Relaxed point defects in Zr4SiC3 (P63/mmc)

Each is one defect in a periodic cell, named by the atoms that it adds and removes. Nearby atoms may have rearranged, and its site needn't be the most stable one. Unless it was free, the lattice is the bulk crystal's, which may come from another functional.

One interstitial Si atom (C42Si15Zr56), relaxed in r2SCAN with the lattice free:
113
Lattice="6.7013 5.7975 0 1.6794 -8.7009 0 0 0 -24.272" pbc="T T T"
Zr 1.687 -6.766 -22.953
Zr 6.718 -3.862 -22.964
Zr 5.04 -0.968 -22.954
Zr 3.36 1.932 -22.967
Zr 6.72 1.927 -22.957
Zr 3.365 -3.861 -22.95
Zr 1.69 -0.977 -22.95
C 1.693 -4.826 -21.552
C 6.724 -1.936 -21.558
C 5.03 -4.822 -21.523
C 3.366 -1.936 -21.49
C 1.67 0.969 -21.49
C 5.026 0.96 -21.531
C 6.726 3.86 -21.51
Zr 5.034 2.888 -20.351
Zr 3.382 -5.779 -20.327
Zr 1.705 -2.943 -20.265
Zr 5.09 -2.875 -20.289
Zr 3.344 0.008 -20.31
Zr 6.702 0.006 -20.311
Zr 6.705 5.767 -20.311
Si 1.688 -5.284 -18.191
Si 6.739 -4.086 -18.191
Si 3.655 -3.923 -18.191
Si 7.127 -1.697 -18.191
Si 1.695 -1.003 -18.191
Si 4.83 -0.904 -18.191
Si 3.37 2.019 -18.191
Si 6.592 2.1 -18.191
Zr 3.382 -5.779 -16.055
Zr 1.705 -2.943 -16.117
Zr 5.09 -2.875 -16.093
Zr 3.344 0.008 -16.072
Zr 6.702 0.006 -16.071
Zr 6.705 5.767 -16.071
Zr 5.034 2.888 -16.031
C 5.03 -4.822 -14.859
C 3.366 -1.936 -14.892
C 1.67 0.969 -14.892
C 5.026 0.96 -14.852
C 6.726 3.86 -14.872
C 1.693 -4.826 -14.83
C 6.724 -1.936 -14.824
Zr 1.687 -6.766 -13.429
Zr 3.365 -3.861 -13.432
Zr 6.718 -3.862 -13.418
Zr 1.69 -0.977 -13.432
Zr 5.04 -0.968 -13.429
Zr 3.36 1.932 -13.415
Zr 6.72 1.927 -13.426
C 3.365 -5.8 -12.1
C 1.69 -2.898 -12.105
C 5.041 -2.902 -12.1
C 0.015 -0.001 -12.104
C 3.361 -0.001 -12.105
C 6.714 -0.001 -12.102
C 5.038 2.9 -12.098
Zr 1.692 -4.832 -10.785
Zr 5.04 -4.833 -10.784
Zr 3.366 -1.932 -10.786
Zr 6.718 -1.933 -10.782
Zr 1.685 0.966 -10.789
Zr 5.04 0.963 -10.784
Zr 6.713 3.864 -10.786
C 1.69 -6.766 -9.336
C 3.365 -3.867 -9.337
C 6.719 -3.868 -9.339
C 1.689 -0.967 -9.338
C 5.04 -0.967 -9.338
C 3.362 1.933 -9.337
C 6.715 1.931 -9.337
Zr 3.367 -5.8 -8.139
Zr 1.689 -2.899 -8.142
Zr 5.042 -2.901 -8.14
Zr 0.013 0 -8.141
Zr 3.364 -0.001 -8.142
Zr 6.715 -0.002 -8.138
Zr 5.038 2.899 -8.143
Si 1.684 -4.833 -6.055
Si 5.053 -4.835 -6.055
Si 3.362 -1.937 -6.055
Si 6.721 -1.946 -6.055
Si 1.694 0.968 -6.055
Si 5.032 0.973 -6.055
Si 6.712 3.866 -6.055
Zr 3.367 -5.8 -3.971
Zr 1.689 -2.899 -3.968
Zr 5.042 -2.901 -3.971
Zr 0.013 0 -3.969
Zr 3.364 -0.001 -3.969
Zr 6.715 -0.002 -3.972
Zr 5.038 2.899 -3.967
C 1.69 -6.766 -2.775
C 3.365 -3.867 -2.774
C 6.719 -3.868 -2.771
C 1.689 -0.967 -2.773
C 5.04 -0.967 -2.773
C 3.362 1.933 -2.773
C 6.715 1.931 -2.773
Zr 1.692 -4.832 -1.325
Zr 5.04 -4.833 -1.326
Zr 3.366 -1.932 -1.324
Zr 6.718 -1.933 -1.328
Zr 1.685 0.966 -1.321
Zr 5.04 0.963 -1.326
Zr 6.713 3.864 -1.324
C 3.365 -5.8 -0.01
C 1.69 -2.898 -0.005
C 5.041 -2.902 -0.01
C 0.015 -0.001 -0.007
C 3.361 -0.001 -0.005
C 6.714 -0.001 -0.008
C 5.038 2.9 -0.012
